Relaxed structures from a DFT study of these cases:
- the reaction O-H* + Ru(EtCp)2 → O-Ru(EtCp)* + EtCpH (Ru(EtCp)2 = bis(ethylcyclopentadienyl)ruthenium) at a full inhibitor layer of (dimethylamino)trimethylsilane (bound by SiMe3(NMe2) + H* → SiC3H9* + C2H7N; 3.0 per nm²), less one molecule per cell, on hydroxylated monoclinic ZrO2(-111), with 4.5 bridging OH per nm²
- bis(ethylcyclopentadienyl)ruthenium adsorbed on a full inhibitor layer of (dimethylamino)trimethylsilane (bound by SiMe3(NMe2) + H* → SiC3H9* + C2H7N; 3.0 per nm²), less one molecule per cell, on hydroxylated monoclinic ZrO2(-111), with 4.5 bridging OH per nm²
- the reaction O-[C3H9Si]* + Ru(EtCp)2 → O-Ru(EtCp)* + [C3H9Si]EtCp (Ru(EtCp)2 = bis(ethylcyclopentadienyl)ruthenium) at a full inhibitor layer of (dimethylamino)trimethylsilane (bound by SiMe3(NMe2) + H* → SiC3H9* + C2H7N; 3.0 per nm²), less one molecule per cell, on hydroxylated monoclinic ZrO2(-111), with 4.5 bridging OH per nm²
- the reaction O-[C3H9Si]* + Ru(EtCp)2 → O-Ru(EtCp)* + [C3H9Si]EtCp (Ru(EtCp)2 = bis(ethylcyclopentadienyl)ruthenium) at a full inhibitor layer of (dimethylamino)trimethylsilane (bound by SiMe3(NMe2) + H* → SiC3H9* + C2H7N; 3.0 per nm²) on hydroxylated monoclinic ZrO2(-111), with 4.5 bridging OH per nm²
- the reaction O-H* + Ru(EtCp)2 → O-Ru(EtCp)* + EtCpH (Ru(EtCp)2 = bis(ethylcyclopentadienyl)ruthenium) at a full inhibitor layer of (dimethylamino)trimethylsilane (bound by SiMe3(NMe2) + H* → SiC3H9* + C2H7N; 3.0 per nm²) on hydroxylated monoclinic ZrO2(-111), with 4.5 bridging OH per nm²
- bis(ethylcyclopentadienyl)ruthenium adsorbed on a full inhibitor layer of (dimethylamino)trimethylsilane (bound by SiMe3(NMe2) + H* → SiC3H9* + C2H7N; 3.0 per nm²) on hydroxylated monoclinic ZrO2(-111), with 4.5 bridging OH per nm²

They can include metastable forms and reference structures, such as a clean host or a free molecule. Learned potentials proposed many of the starting structures, and made any amorphous part.

A slab (C23H54O78RuSi3Zr36), relaxed in r2SCAN+rVV10 with the first 45 atoms held:
195
Lattice="11.9703 0 0 -4.9808 11.1149 0 0 0 30" pbc="T T F"
H 0.136 2.003 6.001
H 6.455 5.707 6.001
H 0.808 9.414 6
H 7.439 2.711 6.131
H 1.79 6.416 6.131
H -3.862 10.115 6.135
O -0.314 2.757 6.399
O 6.005 6.461 6.4
O 0.357 10.167 6.4
O 7.946 3.331 6.665
O 2.297 7.037 6.664
O -3.355 10.739 6.665
O 10.665 0.424 7.316
O 5.014 4.129 7.315
O -0.636 7.834 7.316
O 4.149 0.677 7.63
O 8.146 0.699 7.563
Zr 9.684 2.355 7.648
O -1.501 4.382 7.631
O 2.496 4.404 7.561
Zr 4.033 6.059 7.648
O -3.155 8.109 7.562
O 4.819 8.087 7.63
Zr -1.617 9.764 7.648
Zr 3.741 2.632 8.046
Zr -1.91 6.337 8.046
Zr 4.411 10.042 8.046
Zr 6.226 0.108 8.101
Zr 0.575 3.813 8.1
Zr 6.894 7.518 8.101
O 1.751 2.014 8.175
O 8.07 5.719 8.178
O 2.42 9.424 8.178
Zr 0.501 0.4 8.405
Zr 6.821 4.106 8.405
Zr 1.17 7.811 8.405
O 5.89 2.14 8.743
O 0.24 5.845 8.743
O 6.559 9.55 8.743
O -0.659 2.231 9.026
O 5.661 5.936 9.027
O 0.01 9.641 9.027
O 8.57 3.07 9.241
O 2.919 6.775 9.241
O -2.731 10.48 9.241
O 3.795 3.027 9.984
O -1.863 6.709 9.989
O 4.471 10.421 9.996
O 6.685 0.175 10.315
O 1.023 3.892 10.296
O 7.353 7.601 10.321
O 0.248 0.312 10.544
O 6.566 4.02 10.536
O 0.914 7.731 10.546
Zr -0.095 5.733 10.849
Zr 5.555 2.033 10.853
Zr 6.222 9.441 10.862
O 4.251 0.474 11.035
O 4.916 7.879 11.049
Zr -0.263 2.328 11.126
O -1.408 4.161 11.054
Zr 6.053 6.034 11.13
Zr 0.395 9.743 11.177
Zr 8.616 3.527 11.275
Zr 2.957 7.25 11.28
Zr -2.673 10.966 11.252
O 9.755 1.718 11.43
O 4.103 5.454 11.42
O -1.569 9.138 11.399
Zr 8.427 0.153 11.592
Zr 2.774 3.893 11.582
Zr -2.867 7.562 11.598
O 1.809 1.89 11.865
O 8.104 5.546 11.898
O 2.467 9.271 11.914
O 7.294 1.974 12.078
O 1.643 5.695 12.064
O -3.996 9.403 12.121
O 4.569 2.992 12.433
O -1.114 6.611 12.445
O 5.227 10.315 12.475
O -0.17 2.824 13.135
O 6.135 6.543 13.156
O 0.431 10.182 13.185
O -2.318 11.095 13.384
O 8.918 3.601 13.472
O 3.293 7.315 13.48
O 8.126 0.046 13.709
O 2.48 3.797 13.706
O -3.211 7.431 13.707
Zr 1.562 1.774 14.012
Zr 7.862 5.445 14.049
Zr 2.156 9.18 14.053
O 0.248 0.215 14.273
O 0.912 7.592 14.336
Zr -3.536 9.509 14.31
Zr 7.676 1.99 14.407
Zr 4.574 3.305 14.39
Zr 2.088 5.783 14.446
Zr -1.091 6.963 14.404
Zr 5.249 10.714 14.428
O 5.67 1.46 14.529
O 6.605 3.85 14.498
Zr -1.239 3.554 14.639
O 0.107 5.157 14.646
Zr 5.091 7.282 14.669
O -1.479 8.946 14.719
O 6.497 8.949 14.798
Zr -0.695 10.984 14.78
O 9.831 1.645 14.9
O 4.192 5.352 14.952
O 3.295 1.819 15.137
O -2.358 5.374 15.143
O 3.988 9.11 15.094
O 0.457 2.612 15.728
O 6.796 6.33 15.699
O 1.088 10.117 15.748
O -2.649 10.558 15.993
H 1 3.224 16.239
H 1.599 10.843 16.154
O 7.631 1.515 16.408
O 2.086 6.112 16.446
H 1.941 0.179 16.479
H -0.398 8.092 16.652
H 10.851 0.304 16.87
H -1.108 6.427 16.865
H 4.464 10.284 16.947
H 9.225 3.875 17.141
H 6.744 3.658 17.247
H -1.242 2.929 17.345
Si 6.603 6.149 17.327
H 4.239 7 17.306
C -0.473 7.21 17.298
C 9.945 0.021 17.422
H 5.084 4.235 17.452
H 5.407 8.335 17.529
Si 8.741 1.458 17.61
H 5.371 1.69 17.737
C 9.707 3.075 17.714
C 6.125 4.401 17.754
Si 1.225 6.567 17.753
C 5.194 7.29 17.766
H 8.45 7.686 17.895
H 2.329 8.77 18.022
C 4.479 1.235 18.145
H 8.963 6.009 18.094
H 3 2.921 18.205
C 8.13 6.697 18.238
H -1.007 7.548 18.189
H 0.292 1.239 18.375
C 3.23 1.883 18.4
H 0.453 4.285 18.36
H 0.127 10.22 18.441
H 5.299 10.774 18.396
C -0.637 10.979 18.527
H 9.797 3.445 18.739
C 2.028 7.968 18.703
H 6.185 4.211 18.829
H 5.015 7.243 18.844
C 2.314 0.919 18.938
C 0.989 5.088 18.875
C -1.965 10.784 19.014
H 7.365 0.194 19.241
C 7.869 1.164 19.23
H 1.944 4.686 19.221
C 0.883 1.176 19.297
H 7.928 6.76 19.312
H 2.905 7.662 19.272
H 7.106 1.917 19.431
H 1.304 8.383 19.41
H -2.375 9.85 19.365
H 7.23 10.259 19.718
H 0.81 2.163 19.764
H 0.401 5.352 19.759
H 4.152 4.596 19.92
H 8.587 1.174 20.057
C 0.286 0.117 20.214
Ru 4.01 1.122 20.287
H 11.242 0.383 20.514
C 4.106 4.98 20.941
H 3.587 5.94 20.926
H 0.893 0.002 21.114
H 6.118 2.933 21.245
H 5.129 5.16 21.277
C 5.347 2.263 21.591
H 2.339 3.908 21.552
H 6.42 0.302 21.714
C 5.511 0.868 21.85
C 3.992 2.626 21.883
C 3.388 3.995 21.853
C 4.26 0.357 22.308
C 3.326 1.439 22.325
H 2.291 1.384 22.629
H -0.927 10.45 22.588
H 3.377 4.393 22.875

A slab (C23H54O78RuSi3Zr36), relaxed in r2SCAN+rVV10 with the first 45 atoms held:
195
Lattice="11.9703 0 0 -4.9808 11.1149 0 0 0 30" pbc="T T F"
H 0.136 2.003 6.001
H 6.455 5.707 6.001
H 0.808 9.414 6
H 7.439 2.711 6.131
H 1.79 6.416 6.131
H -3.862 10.115 6.135
O -0.314 2.757 6.399
O 6.005 6.461 6.4
O 0.357 10.167 6.4
O 7.946 3.331 6.665
O 2.297 7.037 6.664
O -3.355 10.739 6.665
O 10.665 0.424 7.316
O 5.014 4.129 7.315
O -0.636 7.834 7.316
O 4.149 0.677 7.63
O 8.146 0.699 7.563
Zr 9.684 2.355 7.648
O -1.501 4.382 7.631
O 2.496 4.404 7.561
Zr 4.033 6.059 7.648
O -3.155 8.109 7.562
O 4.819 8.087 7.63
Zr -1.617 9.764 7.648
Zr 3.741 2.632 8.046
Zr -1.91 6.337 8.046
Zr 4.411 10.042 8.046
Zr 6.226 0.108 8.101
Zr 0.575 3.813 8.1
Zr 6.894 7.518 8.101
O 1.751 2.014 8.175
O 8.07 5.719 8.178
O 2.42 9.424 8.178
Zr 0.501 0.4 8.405
Zr 6.821 4.106 8.405
Zr 1.17 7.811 8.405
O 5.89 2.14 8.743
O 0.24 5.845 8.743
O 6.559 9.55 8.743
O -0.659 2.231 9.026
O 5.661 5.936 9.027
O 0.01 9.641 9.027
O 8.57 3.07 9.241
O 2.919 6.775 9.241
O -2.731 10.48 9.241
O 3.797 3.028 9.989
O -1.865 6.706 9.989
O 4.468 10.417 9.996
O 6.684 0.178 10.317
O 1.024 3.895 10.297
O 7.352 7.596 10.321
O 0.247 0.311 10.544
O 6.568 4.021 10.537
O 0.913 7.73 10.544
Zr -0.094 5.732 10.849
Zr 5.552 2.037 10.862
Zr 6.22 9.44 10.862
O 4.251 0.475 11.037
Zr -0.263 2.33 11.12
O -1.409 4.163 11.055
Zr 6.055 6.031 11.133
O 4.92 7.877 11.063
Zr 0.396 9.741 11.17
Zr -2.674 10.96 11.246
Zr 8.614 3.527 11.279
Zr 2.956 7.25 11.28
O 9.753 1.72 11.425
O 4.102 5.457 11.414
O -1.57 9.134 11.39
Zr 8.426 0.156 11.594
Zr 2.782 3.896 11.591
Zr -2.869 7.557 11.599
O 1.812 1.891 11.854
O 8.103 5.543 11.912
O 2.466 9.27 11.913
O 7.295 1.976 12.086
O 1.644 5.698 12.066
O -4 9.394 12.119
O -1.114 6.616 12.444
O 4.583 3.008 12.453
O 5.226 10.321 12.473
O -0.175 2.82 13.126
O 6.123 6.504 13.171
O 0.429 10.176 13.176
O -2.33 11.071 13.363
O 8.911 3.598 13.483
O 3.283 7.316 13.482
O 8.125 0.042 13.711
O 2.48 3.804 13.712
O -3.214 7.428 13.71
Zr 1.556 1.768 13.985
Zr 7.854 5.441 14.072
Zr 2.152 9.18 14.053
O 0.252 0.207 14.284
O 0.902 7.599 14.345
Zr -3.534 9.508 14.304
Zr 7.684 1.987 14.425
Zr 4.572 3.307 14.429
Zr -1.098 6.96 14.403
Zr 5.247 10.705 14.429
O 5.686 1.462 14.533
Zr 2.076 5.787 14.45
Zr -1.235 3.55 14.637
O 6.613 3.852 14.567
O 0.098 5.159 14.624
Zr 5.079 7.271 14.669
O -1.493 8.943 14.742
O 6.483 8.942 14.767
Zr -0.691 10.989 14.754
O 9.849 1.639 14.889
O 4.18 5.363 14.97
O 3.294 1.791 15.071
O 3.978 9.105 15.108
O -2.359 5.374 15.152
O 0.478 2.614 15.701
O 6.809 6.384 15.73
O 1.075 10.131 15.743
O -2.609 10.617 15.977
H 1.602 10.857 16.13
H 1.035 3.204 16.225
H 1.969 0.289 16.363
O 7.698 1.441 16.418
O 2.035 6.122 16.452
H -0.614 8.046 16.686
H 10.968 0.269 16.824
H -1.081 6.297 16.888
H 9.466 3.741 17.046
H 4.674 10.153 17.027
H 5.751 3.214 17.1
H -3.092 8.316 17.144
Si 6.912 6.77 17.33
C -0.545 7.152 17.319
H 4.593 7.806 17.262
H 7.366 9.211 17.325
H -1.073 2.732 17.42
H 3.336 4.465 17.356
C 5.112 11.079 17.416
C 4.839 2.795 17.51
Si 8.84 1.368 17.59
C 7.903 8.314 17.637
C 9.862 2.95 17.695
C 3.577 3.457 17.667
Si 1.228 6.715 17.741
H 2.281 8.965 17.659
H 4.563 6.176 17.944
C 5.155 7.091 17.881
H 5.493 0.727 18.049
C 4.703 1.462 18.014
H 7.266 4.437 18.196
H 8.752 5.409 18.208
H -1.093 7.401 18.232
C 2.676 2.523 18.271
C 7.673 5.434 18.368
C 2.029 8.251 18.446
H -2.903 10.713 18.404
H 5.506 10.825 18.405
C 3.364 1.288 18.495
H 1.649 2.714 18.545
H -0.646 9.774 18.613
H 9.869 3.379 18.7
H 8.102 8.405 18.711
H 0.453 4.61 18.812
H 5.174 7.553 18.873
H 2.931 8.02 19.013
C 2.772 0.059 19.113
C 1.102 5.442 19.103
H 1.327 8.741 19.126
C 7.987 1.071 19.225
H 7.542 0.071 19.26
H 7.187 1.793 19.395
H 2.072 5.03 19.391
H 7.507 5.687 19.42
C -1.161 10.142 19.502
Ru 4.331 2.888 19.632
H 2.178 0.353 19.984
H 0.654 5.905 19.988
H -1.617 9.286 20.002
H 8.701 1.143 20.052
H -0.412 10.574 20.171
H 6.931 3.806 20.618
H 4.9 5.591 20.578
C 5.918 3.625 20.941
C 4.844 4.569 20.922
C 3.681 3.916 21.435
C 5.411 2.395 21.46
H 2.701 4.356 21.548
H 5.976 1.482 21.585
C 4.023 2.565 21.768
H 3.414 0.557 22.104
H 2.1 1.721 22.082
C 3.128 1.564 22.421
C 3.189 1.661 23.947
H 4.205 1.487 24.305
H 2.885 2.654 24.284
H 2.532 0.926 24.415

A slab (C9H36O78Si3Zr36), relaxed in r2SCAN+rVV10 with the first 45 atoms held:
162
Lattice="11.9703 0 0 -4.9808 11.1149 0 0 0 27.5" pbc="T T F"
H 0.136 2.003 6.001
H 6.455 5.707 6.001
H 0.808 9.414 6
H 7.439 2.711 6.131
H 1.79 6.416 6.131
H -3.862 10.115 6.135
O -0.314 2.757 6.399
O 6.005 6.461 6.4
O 0.357 10.167 6.4
O 7.946 3.331 6.665
O 2.297 7.037 6.664
O -3.355 10.739 6.665
O 10.665 0.424 7.316
O 5.014 4.129 7.315
O -0.636 7.834 7.316
O 4.149 0.677 7.63
O 8.146 0.699 7.563
Zr 9.684 2.355 7.648
O -1.501 4.382 7.631
O 2.496 4.404 7.561
Zr 4.033 6.059 7.648
O -3.155 8.109 7.562
O 4.819 8.087 7.63
Zr -1.617 9.764 7.647
Zr 3.741 2.632 8.046
Zr -1.91 6.337 8.046
Zr 4.411 10.042 8.046
Zr 6.226 0.108 8.101
Zr 0.575 3.813 8.1
Zr 6.894 7.518 8.101
O 1.751 2.014 8.175
O 8.07 5.719 8.178
O 2.42 9.424 8.178
Zr 0.501 0.4 8.405
Zr 6.821 4.106 8.405
Zr 1.17 7.811 8.405
O 5.89 2.14 8.743
O 0.24 5.845 8.743
O 6.559 9.55 8.743
O -0.659 2.231 9.026
O 5.661 5.936 9.027
O 0.01 9.641 9.027
O 8.57 3.07 9.241
O 2.919 6.775 9.241
O -2.731 10.48 9.241
O 3.795 3.026 9.983
O -1.866 6.706 9.99
O 4.469 10.417 9.998
O 6.684 0.173 10.315
O 1.022 3.891 10.296
O 7.353 7.602 10.323
O 0.248 0.31 10.544
O 6.566 4.021 10.536
O 0.914 7.731 10.544
Zr -0.097 5.733 10.849
Zr 5.556 2.031 10.852
Zr 6.222 9.441 10.864
O 4.251 0.472 11.041
Zr -0.263 2.325 11.126
O -1.406 4.162 11.066
Zr 6.053 6.034 11.131
O 4.916 7.88 11.053
Zr 0.395 9.74 11.173
Zr 8.614 3.525 11.277
Zr 2.957 7.252 11.28
Zr -2.674 10.962 11.252
O 9.753 1.718 11.424
O 4.102 5.455 11.42
O -1.571 9.139 11.394
Zr 8.426 0.154 11.596
Zr 2.775 3.892 11.578
Zr -2.869 7.563 11.601
O 1.81 1.886 11.864
O 8.105 5.544 11.904
O 2.465 9.271 11.917
O 7.294 1.975 12.074
O 1.643 5.696 12.061
O -3.998 9.403 12.128
O 4.569 2.995 12.428
O -1.108 6.628 12.442
O 5.23 10.322 12.479
O -0.178 2.794 13.138
O 6.132 6.54 13.156
O 0.424 10.162 13.186
O -2.32 11.086 13.389
O 8.914 3.591 13.477
O 3.284 7.319 13.482
O 8.12 0.047 13.711
O 2.477 3.787 13.698
O -3.209 7.432 13.708
Zr 1.563 1.773 14.011
Zr 7.856 5.444 14.056
Zr 2.153 9.178 14.059
O 0.259 0.211 14.307
Zr -3.532 9.504 14.326
Zr 7.674 1.994 14.417
Zr 4.572 3.305 14.386
Zr 2.081 5.774 14.434
Zr -1.092 6.953 14.404
O 0.911 7.592 14.373
Zr 5.25 10.712 14.433
O 5.668 1.456 14.507
O 6.597 3.855 14.505
Zr -1.241 3.543 14.64
O 0.094 5.148 14.597
Zr 5.086 7.276 14.67
O -1.485 8.934 14.762
O 6.494 8.949 14.805
Zr -0.691 10.979 14.767
O 9.838 1.631 14.911
O 4.191 5.348 14.932
O -2.361 5.37 15.14
O 3.985 9.117 15.099
O 3.301 1.817 15.152
O 0.475 2.633 15.719
O 6.803 6.356 15.691
O 1.079 10.137 15.752
O -2.627 10.575 16.018
H 1.008 3.27 16.21
H 1.592 10.86 16.158
H 1.915 0.217 16.424
O 7.624 1.584 16.413
O 2.054 6.023 16.428
H -0.595 7.844 16.817
H 10.737 0.249 17.004
H -1.089 6.103 16.959
H 9.398 3.873 17.127
H 4.332 10.272 17.124
H 4.771 8.125 17.226
Si 6.744 6.535 17.331
H -1.174 2.776 17.359
H 4.24 6.442 17.449
C -0.526 6.923 17.415
H -3.021 7.671 17.416
H 6.78 4.065 17.522
C 9.821 0.019 17.566
H 7.627 8.821 17.591
Si 8.683 1.52 17.66
C 9.798 3.042 17.72
C 5.024 7.165 17.692
H 2.224 8.786 17.734
Si 1.264 6.506 17.772
C 7.971 7.823 17.874
C 6.954 4.901 18.205
H -1.039 7.157 18.352
C 1.967 8.071 18.52
H 0.789 4.223 18.637
H 7.948 4.779 18.636
H 5.167 10.823 18.562
H 9.924 3.432 18.734
H 4.961 7.359 18.767
H 6.231 4.819 19.021
C 1.316 5.106 19.012
H 8.112 7.814 18.958
H 2.846 7.906 19.14
H 1.199 8.539 19.144
H 7.12 0.427 19.226
C 7.694 1.359 19.237
H 2.347 4.811 19.226
H 6.988 2.183 19.355
H 0.846 5.388 19.958
H 8.341 1.338 20.118

A slab (C23H54O78RuSi3Zr36), relaxed in r2SCAN+rVV10 with the first 45 atoms held:
195
Lattice="11.9703 0 0 -4.9808 11.1149 0 0 0 30" pbc="T T F"
H 0.136 2.003 6.001
H 6.455 5.707 6.001
H 0.808 9.414 6
H 7.439 2.711 6.131
H 1.79 6.416 6.131
H -3.862 10.115 6.135
O -0.314 2.757 6.399
O 6.005 6.461 6.4
O 0.357 10.167 6.4
O 7.946 3.331 6.665
O 2.297 7.037 6.664
O -3.355 10.739 6.665
O 10.665 0.424 7.316
O 5.014 4.129 7.315
O -0.636 7.834 7.316
O 4.149 0.677 7.63
O 8.146 0.699 7.563
Zr 9.684 2.355 7.648
O -1.501 4.382 7.631
O 2.496 4.404 7.561
Zr 4.033 6.059 7.648
O -3.155 8.109 7.562
O 4.819 8.087 7.63
Zr -1.617 9.764 7.648
Zr 3.741 2.632 8.046
Zr -1.91 6.337 8.046
Zr 4.411 10.042 8.046
Zr 6.226 0.108 8.101
Zr 0.575 3.813 8.1
Zr 6.894 7.518 8.101
O 1.751 2.014 8.175
O 8.07 5.719 8.178
O 2.42 9.424 8.178
Zr 0.501 0.4 8.405
Zr 6.821 4.106 8.405
Zr 1.17 7.811 8.405
O 5.89 2.14 8.743
O 0.24 5.845 8.743
O 6.559 9.55 8.743
O -0.659 2.231 9.026
O 5.661 5.936 9.027
O 0.01 9.641 9.027
O 8.57 3.07 9.241
O 2.919 6.775 9.241
O -2.731 10.48 9.241
O 3.795 3.02 9.983
O -1.85 6.701 9.983
O 4.467 10.427 10
O 6.68 0.182 10.327
O 1.027 3.885 10.302
O 7.348 7.603 10.307
O 0.254 0.311 10.542
O 6.556 4.012 10.532
O 0.917 7.737 10.552
Zr 6.196 9.449 10.846
Zr 5.563 2.031 10.855
Zr -0.086 5.729 10.854
O 4.908 7.885 11.034
O 4.252 0.464 11.055
Zr -0.262 2.322 11.131
O -1.398 4.161 11.074
Zr 6.05 6.025 11.119
Zr 0.404 9.75 11.222
Zr 8.615 3.516 11.274
Zr 2.953 7.26 11.271
Zr -2.654 10.97 11.259
O 9.753 1.72 11.409
O 4.103 5.45 11.429
O -1.577 9.14 11.425
Zr -2.863 7.543 11.549
Zr 8.419 0.172 11.619
Zr 2.777 3.882 11.579
O 1.811 1.869 11.876
O 8.112 5.531 11.865
O 2.497 9.287 11.898
O 7.293 1.982 12.08
O 1.644 5.699 12.063
O -4.006 9.404 12.098
O 4.537 2.931 12.435
O -1.099 6.633 12.439
O 5.261 10.359 12.488
O 6.148 6.588 13.106
O -0.204 2.744 13.155
O 0.455 10.138 13.222
O 8.945 3.589 13.484
O 3.258 7.341 13.469
O -2.353 11.063 13.496
O -3.222 7.403 13.622
O 8.128 0.091 13.738
O 2.459 3.801 13.684
Zr 1.57 1.76 14.031
Zr 7.859 5.446 14.016
Zr 2.158 9.194 14.049
Zr -3.581 9.442 14.165
O 6.557 3.894 14.263
Zr 4.558 3.321 14.381
Zr 2.067 5.785 14.409
Zr -1.117 6.985 14.402
O 0.882 7.597 14.385
Zr 5.254 10.718 14.45
O 0.309 0.17 14.514
Zr 7.684 2.062 14.483
O 0.086 5.163 14.619
Zr 5.078 7.297 14.611
Zr -1.239 3.544 14.658
O 5.721 1.527 14.759
O 6.491 8.916 14.753
O 4.182 5.36 14.88
O -1.714 8.932 14.911
O 9.855 1.603 14.976
Zr -0.676 11.007 15.038
O 3.27 1.857 15.149
O -2.359 5.406 15.121
O 4.015 9.132 15.096
O 6.751 6.33 15.633
O 0.515 2.684 15.693
O 1.221 10.085 15.753
H 1.055 3.322 16.172
O 2.151 6.088 16.421
O 7.847 2.559 16.455
H 1.039 9.594 16.559
O -1.304 10.739 16.814
H -0.952 6.224 16.873
H -0.54 7.983 16.859
H 0.945 0.835 16.969
H 5.303 1.877 17.119
H -1.654 4.119 17.114
H 4.659 4.773 17.334
Si 6.559 6.277 17.266
H 4.373 7.42 17.325
H 5.638 8.656 17.287
H -3.194 9.455 17.258
H 3.505 10.918 17.254
H 10.201 0.231 17.42
H 6.201 3.867 17.379
C -0.418 7.029 17.388
H -0.74 2.639 17.512
H 8.809 5.513 17.61
Si 1.359 6.575 17.748
C 5.381 7.674 17.681
C 9.2 0.397 17.834
Si 8.766 2.23 17.763
C 10.361 3.239 17.773
C 5.67 4.744 17.752
H -3.207 7.26 17.768
H 2.541 8.795 17.826
C 1.205 0.33 17.889
C 8.238 6.343 18.03
C 5.049 1.676 18.147
H 7.219 9.51 18.134
C -3.742 9.944 18.07
H -0.948 7.161 18.334
H 1.167 10.864 18.511
H 1.033 4.253 18.579
C 2.107 8.101 18.552
Ru 3.336 0.438 18.726
H 3.697 3.34 18.724
H -1.444 3.667 18.766
H 5.598 4.652 18.837
H 5.275 7.766 18.766
C 5.498 0.524 18.887
H 4.229 11.113 18.853
C 4.222 2.441 18.99
C 1.384 5.192 19.013
C 1.25 0.966 19.134
H 8.223 6.236 19.115
H 1.316 8.627 19.097
H 1.027 2.004 19.34
H 2.895 7.859 19.266
C 7.982 2.748 19.388
H 7.863 3.834 19.42
H 2.402 5.038 19.383
C -2.971 9.901 19.379
H -2.222 7.901 19.546
H 7.022 2.296 19.623
H 0.749 5.419 19.875
C 1.746 0.006 20.071
C 4.958 0.584 20.198
H 8.686 2.478 20.184
C -2.631 8.683 20.181
C 4.149 1.771 20.25
H 7.287 7.959 20.268
C 8.122 8.149 20.945
H -1.847 8.939 20.9
H 0.388 9.759 20.951
H 1.893 0.169 21.13
H 3.58 2.098 21.108
H 7.41 0.036 21.337
C 0.292 10.78 21.33
H 8.352 7.216 21.467
H 7.783 8.877 21.685
C 6.57 0.074 22.033
H -0.537 10.778 22.044
H 6.503 1.095 22.415
H 1.805 10.523 22.869

A slab (C16H44O78RuSi3Zr36), relaxed in r2SCAN+rVV10 with the first 45 atoms held:
178
Lattice="11.9703 0 0 -4.9808 11.1149 0 0 0 30" pbc="T T F"
H 0.136 2.003 6.001
H 6.455 5.707 6.001
H 0.808 9.414 6
H 7.439 2.711 6.131
H 1.79 6.416 6.131
H -3.862 10.115 6.135
O -0.314 2.757 6.399
O 6.005 6.461 6.4
O 0.357 10.167 6.4
O 7.946 3.331 6.665
O 2.297 7.037 6.664
O -3.355 10.739 6.665
O 10.665 0.424 7.316
O 5.014 4.129 7.315
O -0.636 7.834 7.316
O 4.149 0.677 7.63
O 8.146 0.699 7.563
Zr 9.684 2.355 7.648
O -1.501 4.382 7.631
O 2.496 4.404 7.561
Zr 4.033 6.059 7.648
O -3.155 8.109 7.562
O 4.819 8.087 7.63
Zr -1.617 9.764 7.648
Zr 3.741 2.632 8.046
Zr -1.91 6.337 8.046
Zr 4.411 10.042 8.046
Zr 6.226 0.108 8.101
Zr 0.575 3.813 8.1
Zr 6.894 7.518 8.101
O 1.751 2.014 8.175
O 8.07 5.719 8.178
O 2.42 9.424 8.178
Zr 0.501 0.4 8.405
Zr 6.821 4.106 8.405
Zr 1.17 7.811 8.405
O 5.89 2.14 8.743
O 0.24 5.845 8.743
O 6.559 9.55 8.743
O -0.659 2.231 9.026
O 5.661 5.936 9.027
O 0.01 9.641 9.027
O 8.57 3.07 9.241
O 2.919 6.775 9.241
O -2.731 10.48 9.241
O 3.791 3.003 9.985
O -1.864 6.704 9.998
O 4.458 10.422 9.989
O 6.672 0.175 10.308
O 1.023 3.876 10.307
O 7.345 7.576 10.304
O 0.248 0.316 10.536
O 6.573 4.025 10.538
O 0.919 7.73 10.538
Zr 5.555 2.024 10.853
Zr -0.104 5.739 10.861
Zr 6.222 9.439 10.856
O 4.255 0.463 11.105
Zr -0.26 2.313 11.133
O -1.393 4.172 11.105
Zr 6.065 6.025 11.128
O 4.918 7.88 11.081
Zr 0.406 9.734 11.154
Zr 8.615 3.533 11.276
Zr 2.963 7.244 11.263
Zr -2.686 10.929 11.279
O 9.744 1.737 11.398
O 4.098 5.443 11.408
O -1.56 9.14 11.391
Zr 8.426 0.171 11.591
Zr 2.774 3.873 11.574
Zr -2.872 7.58 11.604
O 1.813 1.837 11.909
O 8.139 5.558 11.919
O 2.478 9.274 11.896
O -4.006 9.386 12.046
O 7.298 1.982 12.06
O 1.645 5.691 12.062
O 4.559 2.978 12.425
O 5.235 10.403 12.446
O -1.057 6.719 12.46
O 6.152 6.502 13.134
O -0.217 2.696 13.159
O 0.426 10.08 13.188
O 8.927 3.598 13.494
O 3.242 7.311 13.465
O -2.363 10.981 13.529
O 8.108 0.051 13.718
O 2.454 3.754 13.676
O -3.132 7.47 13.733
Zr 2.186 9.148 14.044
Zr 1.537 1.726 14.056
Zr 7.852 5.456 14.071
Zr 7.704 2.041 14.44
Zr 4.559 3.321 14.372
O 6.567 3.89 14.358
O 0.032 5.151 14.438
Zr 2.058 5.714 14.398
Zr -1.079 6.953 14.437
Zr 5.216 10.698 14.41
O 0.245 0.189 14.499
O 5.716 1.474 14.516
O 6.364 8.885 14.485
Zr -3.631 9.434 14.485
Zr -1.246 3.526 14.65
Zr 5.067 7.28 14.603
O 0.946 7.551 14.581
Zr -0.575 11.023 14.725
O 4.155 5.348 14.873
O 9.815 1.605 14.956
O 3.313 1.79 15.12
O 3.971 9.102 15.117
O -2.35 5.392 15.165
O -1.441 9.008 15.157
O 0.515 2.746 15.71
O 6.716 6.337 15.697
O 1.197 10.104 15.699
H 1.046 3.473 16.08
H 0.86 9.457 16.332
O 7.633 2.249 16.434
O 1.943 5.378 16.394
O -3.621 9.229 16.428
H -0.999 5.757 17.016
Ru -1.912 9.901 17.022
H 5.07 1.021 17.051
H 9.922 3.815 17.307
H 5.889 3.861 17.337
H 4.425 4.883 17.299
Si 6.49 6.25 17.341
H -0.433 7.415 17.343
H 4.717 8.09 17.276
H 3.225 10.547 17.26
H 4.939 10.99 17.325
H 2.418 1.527 17.393
H 10.901 2.341 17.486
H 6.371 8.665 17.537
C 4.366 0.426 17.626
C 5.42 4.768 17.736
C -0.405 6.373 17.695
C 8.942 0.039 17.793
Si 8.47 1.855 17.78
C 5.662 7.867 17.783
C 2.971 0.728 17.861
C 10.041 2.885 17.88
Si 1.356 5.763 17.862
H 8.668 5.269 18.018
H 8.714 7.038 17.967
H 2.433 8.005 17.993
C 8.106 6.174 18.246
C -0.274 10.408 18.411
H 0.858 3.419 18.538
H 0.702 9.95 18.496
H -0.941 6.358 18.647
C 2.334 7.142 18.66
H 5.308 4.628 18.816
H 4.046 10.762 18.811
C -2.507 10.912 18.815
H 10.279 3.2 18.9
H 3.34 6.821 18.934
H 5.438 7.914 18.852
C 1.433 4.249 18.956
H 2.468 3.916 19.069
C -1.451 10 19.127
H 6.454 1.727 19.247
H -3.523 10.85 19.175
C 7.431 2.214 19.295
H 7.935 6.201 19.326
H 7.262 3.287 19.414
H 1.835 7.483 19.573
H -0.78 8.129 19.864
H 1.037 4.455 19.954
H -2.506 8.404 20.059
C -1.526 8.885 20.114
H 7.941 1.857 20.194
C -1.275 9.409 21.532
H -0.292 9.876 21.604
H -2.02 10.156 21.809
H -1.321 8.594 22.256
